Relaxed structures: I4/mcm TiSb2(110) on F-43m BAs(110)

4 cells of TiSb2(110) on 7 of BAs(110), with [1-13] along [1-1-4]; the film is strained by +4.4% and −0.8% in the plane and −1.0% along its normal. The learned potential PET-MAD placed the film on the substrate, for up to three pairs of terminations. DFT then relaxed up to 6 Å on each side of the interface, with the rest of the substrate held and the rest of the film rigid, and the same atoms of each slab alone.

The interface (98 As, 98 B, 48 Sb and 24 Ti atoms), relaxed in r2SCAN+rVV10:
268
Lattice="3.3803 9.5609 0 -10.1409 4.7805 0 0 0 50.4" pbc="T T F"
As -0.003 1.116 7.098
As -6.764 5.897 7.098
As -3.384 5.897 7.098
As -0.003 5.897 7.098
As -6.764 10.677 7.098
As -3.384 10.677 7.098
As -0.003 10.677 7.098
B -1.693 2.119 7.625
B -8.453 6.899 7.625
B -5.073 6.899 7.625
B -1.693 6.899 7.625
B 1.687 6.899 7.625
B -5.073 11.68 7.625
B -1.693 11.68 7.625
As -5.071 3.611 8.94
As -1.69 3.611 8.94
B -6.762 4.776 8.924
B -3.381 4.776 8.924
B -0.001 4.776 8.924
As -8.451 8.392 8.94
As -5.071 8.392 8.94
As -1.69 8.392 8.94
As 1.69 8.392 8.94
B -6.762 9.556 8.924
B -3.381 9.556 8.924
B -0.001 9.556 8.924
B 3.379 9.556 8.924
As -5.071 13.172 8.94
As 0.003 1.188 10.626
B -1.688 2.383 10.642
As -6.758 5.969 10.626
As -3.378 5.969 10.626
As 0.003 5.969 10.626
B -8.448 7.164 10.642
B -5.068 7.164 10.642
B -1.688 7.164 10.642
B 1.693 7.164 10.642
As -6.758 10.749 10.626
As -3.378 10.749 10.626
As 0.003 10.749 10.626
B -5.068 11.944 10.642
B -1.688 11.944 10.642
B 0 0 12.318
As -5.07 3.585 12.318
As -1.69 3.585 12.318
B -6.761 4.78 12.318
B -3.38 4.78 12.318
B 0 4.78 12.318
As -8.451 8.366 12.318
As -5.07 8.366 12.318
As -1.69 8.366 12.318
As 1.69 8.366 12.318
B -6.761 9.561 12.318
B -3.38 9.561 12.318
B 0 9.561 12.318
As -5.07 13.146 12.318
As 0 1.195 14.008
B -5.07 2.39 14.008
B -1.69 2.39 14.008
As -6.761 5.976 14.008
As -3.38 5.976 14.008
As 0 5.976 14.008
B -8.451 7.171 14.008
B -5.07 7.171 14.008
B -1.69 7.171 14.008
B 1.69 7.171 14.008
As -6.761 10.756 14.008
As -3.38 10.756 14.008
As 0 10.756 14.008
B -5.07 11.951 14.008
B 0 0 15.698
As -5.07 3.585 15.698
As -1.69 3.585 15.698
B -6.761 4.78 15.698
B -3.38 4.78 15.698
B 0 4.78 15.698
As -8.451 8.366 15.698
As -5.07 8.366 15.698
As -1.69 8.366 15.698
As 1.69 8.366 15.698
B -6.761 9.561 15.698
B -3.38 9.561 15.698
B 0 9.561 15.698
As -5.07 13.146 15.698
As 0 1.195 17.388
B -5.07 2.39 17.388
B -1.69 2.39 17.388
As -6.761 5.976 17.388
As -3.38 5.976 17.388
As 0 5.976 17.388
B -8.451 7.171 17.388
B -5.07 7.171 17.388
B -1.69 7.171 17.388
B 1.69 7.171 17.388
As -6.761 10.756 17.388
As -3.38 10.756 17.388
As 0 10.756 17.388
B -5.07 11.951 17.388
B 0 0 19.078
As -5.07 3.585 19.078
As -1.69 3.585 19.078
B -6.761 4.78 19.078
B -3.38 4.78 19.078
B 0 4.78 19.078
As -8.451 8.366 19.078
As -5.07 8.366 19.078
As -1.69 8.366 19.078
As 1.69 8.366 19.078
B -6.761 9.561 19.078
B -3.38 9.561 19.078
B 0 9.561 19.078
As -5.07 13.146 19.078
As 0 1.195 20.769
B -5.07 2.39 20.769
B -1.69 2.39 20.769
As -6.761 5.976 20.769
As -3.38 5.976 20.769
As 0 5.976 20.769
B -8.451 7.171 20.769
B -5.07 7.171 20.769
B -1.69 7.171 20.769
B 1.69 7.171 20.769
As -6.761 10.756 20.769
As -3.38 10.756 20.769
As 0 10.756 20.769
B -5.07 11.951 20.769
B 0 0 22.459
As -5.07 3.585 22.459
As -1.69 3.585 22.459
B -6.761 4.78 22.459
B -3.38 4.78 22.459
B 0 4.78 22.459
As -8.451 8.366 22.459
As -5.07 8.366 22.459
As -1.69 8.366 22.459
As 1.69 8.366 22.459
B -6.761 9.561 22.459
B -3.38 9.561 22.459
B 0 9.561 22.459
As -5.07 13.146 22.459
As 0 1.195 24.149
B -5.07 2.39 24.149
B -1.69 2.39 24.149
As -6.761 5.976 24.149
As -3.38 5.976 24.149
As 0 5.976 24.149
B -8.451 7.171 24.149
B -5.07 7.171 24.149
B -1.69 7.171 24.149
B 1.69 7.171 24.149
As -6.761 10.756 24.149
As -3.38 10.756 24.149
As 0 10.756 24.149
B -5.07 11.951 24.149
As -5.076 3.576 25.85
As -1.704 3.601 25.836
B -6.745 4.78 25.841
B -3.396 4.775 25.822
B 0.003 4.776 25.819
As -8.446 8.364 25.826
As -5.059 8.39 25.816
As -1.698 8.358 25.845
B -0.003 9.549 25.813
As -5.072 13.152 25.815
B -0.015 0.013 25.855
As 1.7 8.356 25.852
B -6.752 9.558 25.864
B -3.371 9.576 25.869
B -1.754 2.428 27.525
As -6.71 6.005 27.532
As -3.408 5.961 27.506
As 0.016 5.97 27.501
B -8.437 7.109 27.453
B -1.707 7.115 27.515
B 1.728 7.124 27.533
B -5.046 7.22 27.481
As -0.01 10.752 27.475
B -5.065 11.936 27.474
As -0.065 1.249 27.561
As -6.736 10.731 27.607
As -3.358 10.765 27.615
B -1.702 11.95 27.552
As -5.107 13.403 28.902
B 0.024 4.657 29.012
B 0.032 9.434 29.014
As -8.388 8.255 29.117
B -0.093 0.057 29.214
B -3.487 4.817 29.234
B -6.765 4.87 29.224
As -1.642 8.291 29.195
As 1.727 8.296 29.233
As -4.983 8.473 29.169
As -5.149 3.523 29.339
As -1.74 3.591 29.294
B -6.776 9.58 29.398
B -3.259 9.63 29.394
Sb -4.376 6.44 30.793
Sb -0.045 10.534 30.913
Sb -5.081 12.27 31.098
Sb 0.527 4.968 31.169
Ti -7.088 8.194 31.418
Ti -6.496 4.86 31.606
Ti -2.326 8.618 31.675
Ti 2.512 9.161 31.67
Ti -7.308 10.967 31.709
Ti -2.557 11.436 31.661
Ti -1.345 2.604 31.776
Ti -1.968 5.635 31.788
Sb -8.954 6.173 32.345
Sb 0.241 7.613 32.529
Sb -3.929 3.771 32.629
Sb -4.794 9.602 32.571
Sb -5.835 6.577 33.992
Sb -2.995 6.974 34.049
Sb -1.546 10.163 34.046
Sb 1.309 10.524 34.042
Sb -0.722 4.178 34.105
Sb -8.005 9.3 34.063
Sb -6.614 12.563 34.069
Sb -3.766 12.892 34.077
Sb -8.999 6.176 35.352
Sb 0.284 7.326 35.438
Sb -3.957 3.798 35.478
Sb -4.787 9.727 35.452
Ti -1.405 2.565 36.366
Ti -6.476 4.955 36.366
Ti -1.828 5.553 36.36
Ti -6.898 7.943 36.36
Ti -2.251 8.541 36.366
Ti 2.398 9.138 36.36
Ti -7.321 10.931 36.366
Ti -2.673 11.528 36.36
Sb 0.708 4.355 37.281
Sb -4.363 6.745 37.281
Sb -0.137 10.331 37.281
Sb -5.208 12.721 37.281
Sb -0.292 1.19 38.7
Sb -5.362 3.58 38.7
Sb -2.52 3.939 38.701
Sb -7.59 6.329 38.701
Sb -1.137 7.165 38.7
Sb 1.705 7.524 38.701
Sb -6.207 9.556 38.7
Sb -3.365 9.915 38.701
Sb 0.708 4.359 40.162
Sb -4.363 6.75 40.162
Sb -0.137 10.335 40.162
Sb -5.208 12.725 40.162
Ti -1.403 2.559 40.993
Ti -6.474 4.95 40.993
Ti -1.83 5.548 41.008
Ti -6.9 7.938 41.008
Ti -2.248 8.535 40.993
Ti 2.396 9.133 41.008
Ti -7.319 10.925 40.993
Ti -2.675 11.524 41.008
Sb -3.937 3.755 42.081
Sb -9.008 6.145 42.081
Sb 0.288 7.34 42.081
Sb -4.783 9.73 42.081
Sb -2.022 0.969 43.346
Sb -7.092 3.36 43.346
Sb -0.799 4.144 43.345
Sb -5.869 6.534 43.345
Sb -2.867 6.945 43.346
Sb -7.937 9.335 43.346
Sb -1.644 10.12 43.345
Sb -6.714 12.51 43.345

The strained slab of I4/mcm TiSb2(110) alone (48 Sb and 24 Ti atoms), relaxed in r2SCAN+rVV10:
72
Lattice="3.3803 9.5609 0 -10.1409 4.7805 0 0 0 25.6" pbc="T T F"
Sb 0.701 4.397 6.378
Sb -4.369 6.788 6.379
Sb -0.143 10.373 6.378
Sb -5.213 12.762 6.379
Ti -1.413 2.612 7.484
Ti -6.484 5.002 7.484
Ti -1.829 5.6 7.522
Ti -6.9 7.99 7.522
Ti -2.258 8.587 7.484
Ti 2.396 9.186 7.522
Ti -7.328 10.979 7.484
Ti -2.674 11.576 7.521
Sb -3.946 3.812 8.119
Sb -9.016 6.202 8.119
Sb 0.279 7.397 8.119
Sb -4.791 9.787 8.12
Sb -2.119 1.01 9.753
Sb -7.189 3.401 9.753
Sb -0.7 4.218 9.753
Sb -5.77 6.608 9.753
Sb -2.964 6.986 9.753
Sb -8.035 9.376 9.753
Sb -1.545 10.194 9.753
Sb -6.615 12.583 9.753
Sb -3.943 3.81 11.14
Sb -9.014 6.2 11.139
Sb 0.282 7.395 11.14
Sb -4.789 9.785 11.14
Ti -1.409 2.616 12.063
Ti -6.479 5.006 12.063
Ti -1.831 5.604 12.057
Ti -6.901 7.994 12.057
Ti -2.254 8.592 12.063
Ti 2.395 9.189 12.057
Ti -7.324 10.982 12.063
Ti -2.676 11.579 12.057
Sb 0.705 4.406 12.978
Sb -4.366 6.796 12.978
Sb -0.141 10.382 12.978
Sb -5.211 12.772 12.978
Sb -0.295 1.241 14.397
Sb -5.365 3.631 14.397
Sb -2.523 3.99 14.398
Sb -7.594 6.38 14.398
Sb -1.14 7.216 14.397
Sb 1.702 7.575 14.398
Sb -6.21 9.607 14.397
Sb -3.368 9.966 14.398
Sb 0.704 4.41 15.859
Sb -4.366 6.801 15.859
Sb -0.141 10.386 15.859
Sb -5.211 12.776 15.859
Ti -1.407 2.61 16.69
Ti -6.477 5.001 16.69
Ti -1.833 5.599 16.706
Ti -6.903 7.989 16.706
Ti -2.252 8.586 16.69
Ti 2.393 9.184 16.706
Ti -7.322 10.976 16.69
Ti -2.678 11.575 16.706
Sb -3.941 3.805 17.778
Sb -9.011 6.196 17.778
Sb 0.285 7.391 17.778
Sb -4.786 9.781 17.778
Sb -2.025 1.02 19.044
Sb -7.095 3.411 19.044
Sb -0.802 4.195 19.042
Sb -5.872 6.585 19.042
Sb -2.87 6.996 19.044
Sb -7.94 9.386 19.044
Sb -1.647 10.171 19.042
Sb -6.717 12.561 19.042

The interface (98 As, 98 B, 48 Sb and 24 Ti atoms), relaxed in r2SCAN+rVV10:
268
Lattice="3.3803 9.5609 0 -10.1409 4.7805 0 0 0 50.4" pbc="T T F"
As -0.003 1.116 6.886
As -6.764 5.897 6.886
As -3.384 5.897 6.886
As -0.003 5.897 6.886
As -6.764 10.677 6.886
As -3.384 10.677 6.886
As -0.003 10.677 6.886
B -1.693 2.119 7.413
B -8.453 6.899 7.413
B -5.073 6.899 7.413
B -1.693 6.899 7.413
B 1.687 6.899 7.413
B -5.073 11.68 7.413
B -1.693 11.68 7.413
As -5.071 3.611 8.727
As -1.69 3.611 8.727
B -6.762 4.776 8.712
B -3.381 4.776 8.712
B -0.001 4.776 8.712
As -8.451 8.392 8.727
As -5.071 8.392 8.727
As -1.69 8.392 8.727
As 1.69 8.392 8.727
B -6.762 9.556 8.712
B -3.381 9.556 8.712
B -0.001 9.556 8.712
B 3.379 9.556 8.712
As -5.071 13.172 8.727
As 0.003 1.188 10.413
B -1.688 2.383 10.43
As -6.758 5.969 10.413
As -3.378 5.969 10.413
As 0.003 5.969 10.413
B -8.448 7.164 10.43
B -5.068 7.164 10.43
B -1.688 7.164 10.43
B 1.693 7.164 10.43
As -6.758 10.749 10.413
As -3.378 10.749 10.413
As 0.003 10.749 10.413
B -5.068 11.944 10.43
B -1.688 11.944 10.43
B 0 0 12.106
As -5.07 3.585 12.106
As -1.69 3.585 12.106
B -6.761 4.78 12.106
B -3.38 4.78 12.106
B 0 4.78 12.106
As -8.451 8.366 12.106
As -5.07 8.366 12.106
As -1.69 8.366 12.106
As 1.69 8.366 12.106
B -6.761 9.561 12.106
B -3.38 9.561 12.106
B 0 9.561 12.106
As -5.07 13.146 12.106
As 0 1.195 13.796
B -5.07 2.39 13.796
B -1.69 2.39 13.796
As -6.761 5.976 13.796
As -3.38 5.976 13.796
As 0 5.976 13.796
B -8.451 7.171 13.796
B -5.07 7.171 13.796
B -1.69 7.171 13.796
B 1.69 7.171 13.796
As -6.761 10.756 13.796
As -3.38 10.756 13.796
As 0 10.756 13.796
B -5.07 11.951 13.796
B 0 0 15.486
As -5.07 3.585 15.486
As -1.69 3.585 15.486
B -6.761 4.78 15.486
B -3.38 4.78 15.486
B 0 4.78 15.486
As -8.451 8.366 15.486
As -5.07 8.366 15.486
As -1.69 8.366 15.486
As 1.69 8.366 15.486
B -6.761 9.561 15.486
B -3.38 9.561 15.486
B 0 9.561 15.486
As -5.07 13.146 15.486
As 0 1.195 17.176
B -5.07 2.39 17.176
B -1.69 2.39 17.176
As -6.761 5.976 17.176
As -3.38 5.976 17.176
As 0 5.976 17.176
B -8.451 7.171 17.176
B -5.07 7.171 17.176
B -1.69 7.171 17.176
B 1.69 7.171 17.176
As -6.761 10.756 17.176
As -3.38 10.756 17.176
As 0 10.756 17.176
B -5.07 11.951 17.176
B 0 0 18.866
As -5.07 3.585 18.866
As -1.69 3.585 18.866
B -6.761 4.78 18.866
B -3.38 4.78 18.866
B 0 4.78 18.866
As -8.451 8.366 18.866
As -5.07 8.366 18.866
As -1.69 8.366 18.866
As 1.69 8.366 18.866
B -6.761 9.561 18.866
B -3.38 9.561 18.866
B 0 9.561 18.866
As -5.07 13.146 18.866
As 0 1.195 20.556
B -5.07 2.39 20.556
B -1.69 2.39 20.556
As -6.761 5.976 20.556
As -3.38 5.976 20.556
As 0 5.976 20.556
B -8.451 7.171 20.556
B -5.07 7.171 20.556
B -1.69 7.171 20.556
B 1.69 7.171 20.556
As -6.761 10.756 20.556
As -3.38 10.756 20.556
As 0 10.756 20.556
B -5.07 11.951 20.556
B 0 0 22.246
As -5.07 3.585 22.246
As -1.69 3.585 22.246
B -6.761 4.78 22.246
B -3.38 4.78 22.246
B 0 4.78 22.246
As -8.451 8.366 22.246
As -5.07 8.366 22.246
As -1.69 8.366 22.246
As 1.69 8.366 22.246
B -6.761 9.561 22.246
B -3.38 9.561 22.246
B 0 9.561 22.246
As -5.07 13.146 22.246
As 0 1.195 23.937
B -5.07 2.39 23.937
B -1.69 2.39 23.937
As -6.761 5.976 23.937
As -3.38 5.976 23.937
As 0 5.976 23.937
B -8.451 7.171 23.937
B -5.07 7.171 23.937
B -1.69 7.171 23.937
B 1.69 7.171 23.937
As -6.761 10.756 23.937
As -3.38 10.756 23.937
As 0 10.756 23.937
B -5.07 11.951 23.937
As -5.072 3.569 25.624
As -1.693 3.599 25.611
B -6.759 4.746 25.588
B -3.375 4.769 25.604
B -0.001 4.795 25.642
As -8.459 8.389 25.593
As -5.06 8.39 25.603
As -1.679 8.368 25.632
B -6.759 9.571 25.643
B 0.009 9.556 25.638
B 3.354 9.551 25.623
As -5.085 13.134 25.636
As 1.689 8.334 25.654
B -3.377 9.573 25.666
As -6.759 6.056 27.193
B -8.473 7.149 27.196
B -5.021 7.167 27.23
As -0.06 1.243 27.263
B -1.726 2.456 27.3
As -3.358 5.972 27.267
B -1.66 7.134 27.301
As 0.018 10.769 27.328
B -1.701 11.895 27.308
As 0.029 5.939 27.397
B 1.7 7.147 27.381
As -6.763 10.702 27.406
As -3.399 10.745 27.446
B -5.099 11.927 27.351
B -6.8 4.734 28.64
As -5.102 3.69 28.869
As -1.63 8.417 28.904
As -5.169 13.35 28.887
B -0.135 0.12 28.965
B 0.06 4.598 28.995
B -3.413 4.848 28.975
As -8.422 8.115 28.964
As -4.997 8.219 28.984
B -6.731 9.334 29.007
B 0.033 9.563 28.99
As -1.726 3.553 29.073
As 1.692 8.321 29.118
B -3.371 9.465 29.148
Sb -4.056 6.236 30.78
Sb -0.471 1.403 30.917
Sb 0.097 10.527 31.096
Sb 0.55 4.948 31.214
Sb -6.782 9.929 31.212
Sb -1.514 7.31 31.269
Sb -5.712 3.442 31.384
Sb -5.089 12.804 31.403
Sb -3.319 9.839 31.926
Sb -7.463 6.654 32.306
Sb 1.772 8.009 32.517
Sb -2.473 4.128 32.6
Ti 0.056 3.014 33.297
Ti -5.494 8.343 33.339
Ti -4.507 2.218 33.423
Ti -9.541 4.835 33.374
Ti -4.991 5.32 33.36
Ti -0.796 8.944 33.36
Ti -5.891 11.282 33.488
Ti -0.387 6.043 33.553
Sb -1.972 1.136 34.267
Sb -7.077 3.46 34.311
Sb -2.956 7.193 34.265
Sb -7.996 9.543 34.311
Sb -3.886 3.969 35.74
Sb -8.934 6.404 35.723
Sb -6.124 6.748 35.702
Sb -4.72 9.891 35.717
Sb -1.907 10.262 35.731
Sb -6.956 12.736 35.748
Sb -1.062 4.274 35.762
Sb 0.35 7.627 35.764
Sb -2.045 1.168 37.146
Sb -7.115 3.558 37.146
Sb -2.89 7.143 37.146
Sb -7.96 9.534 37.146
Ti -4.58 2.363 38.066
Ti 0.068 2.961 38.059
Ti -9.65 4.753 38.066
Ti -5.002 5.351 38.059
Ti -0.354 5.949 38.066
Ti -5.425 8.339 38.066
Ti -0.777 8.936 38.059
Ti -5.847 11.326 38.059
Sb -2.467 4.155 39.005
Sb -7.537 6.546 39.005
Sb 1.759 7.741 39.005
Sb -3.312 10.131 39.005
Sb -0.644 1.355 40.347
Sb -5.715 3.746 40.347
Sb 0.782 4.572 40.344
Sb -4.288 6.962 40.344
Sb -1.49 7.331 40.347
Sb -6.56 9.721 40.347
Sb -0.063 10.547 40.344
Sb -5.133 12.938 40.344
Sb -2.468 4.153 42.019
Sb -7.538 6.543 42.019
Sb 1.758 7.738 42.019
Sb -3.313 10.129 42.019
Ti -4.577 2.357 42.563
Ti 0.069 2.96 42.577
Ti -9.647 4.747 42.563
Ti -5.001 5.35 42.577
Ti -0.351 5.942 42.563
Ti -5.422 8.332 42.563
Ti -0.776 8.936 42.577
Ti -5.846 11.326 42.577
Sb -2.044 1.156 43.561
Sb -7.115 3.547 43.561
Sb -2.889 7.132 43.561
Sb -7.96 9.522 43.561

The strained slab of I4/mcm TiSb2(110) alone (48 Sb and 24 Ti atoms), relaxed in r2SCAN+rVV10:
72
Lattice="3.3803 9.5609 0 -10.1409 4.7805 0 0 0 25.6" pbc="T T F"
Sb -0.622 1.653 6.515
Sb -5.705 4.071 6.513
Sb 0.553 4.562 6.522
Sb -4.55 7.013 6.513
Sb -1.481 7.682 6.51
Sb -6.536 9.995 6.517
Sb -0.303 10.582 6.519
Sb -5.383 12.945 6.516
Sb -2.422 3.865 7.861
Sb -7.492 6.239 7.861
Sb 1.8 7.44 7.856
Sb -3.263 9.834 7.864
Ti -4.691 2.317 8.866
Ti -9.769 4.694 8.865
Ti -0.472 5.893 8.856
Ti -5.538 8.288 8.875
Ti 0.101 2.946 8.969
Ti -4.966 5.343 8.964
Ti -0.739 8.928 8.97
Ti -5.817 11.312 8.964
Sb -2.079 1.206 9.734
Sb -7.151 3.591 9.731
Sb -2.923 7.182 9.732
Sb -7.998 9.566 9.732
Sb -3.907 3.937 11.216
Sb -1.099 4.349 11.218
Sb -8.978 6.323 11.216
Sb -6.169 6.732 11.221
Sb 0.318 7.516 11.215
Sb -4.752 9.915 11.217
Sb -1.943 10.324 11.219
Sb -7.015 12.708 11.219
Sb -2.084 1.175 12.621
Sb -7.154 3.565 12.621
Sb -2.929 7.15 12.621
Sb -8 9.54 12.621
Ti -4.619 2.37 13.54
Ti 0.029 2.968 13.534
Ti -9.69 4.76 13.54
Ti -5.041 5.358 13.534
Ti -0.394 5.955 13.54
Ti -5.464 8.346 13.54
Ti -0.816 8.943 13.534
Ti -5.886 11.333 13.534
Sb -2.506 4.162 14.48
Sb -7.576 6.552 14.48
Sb 1.719 7.747 14.48
Sb -3.351 10.138 14.48
Sb -0.684 1.362 15.822
Sb -5.754 3.753 15.822
Sb 0.743 4.579 15.819
Sb -4.328 6.969 15.819
Sb -1.529 7.338 15.822
Sb -6.599 9.728 15.822
Sb -0.102 10.554 15.819
Sb -5.173 12.944 15.819
Sb -2.507 4.16 17.494
Sb -7.578 6.55 17.494
Sb 1.718 7.745 17.494
Sb -3.352 10.136 17.494
Ti -4.616 2.364 18.038
Ti -9.687 4.754 18.038
Ti -0.391 5.949 18.038
Ti -5.461 8.339 18.038
Ti 0.03 2.967 18.052
Ti -5.041 5.357 18.052
Ti -0.815 8.943 18.052
Ti -5.886 11.333 18.052
Sb -2.084 1.163 19.035
Sb -7.154 3.554 19.035
Sb -2.929 7.139 19.035
Sb -7.999 9.529 19.035
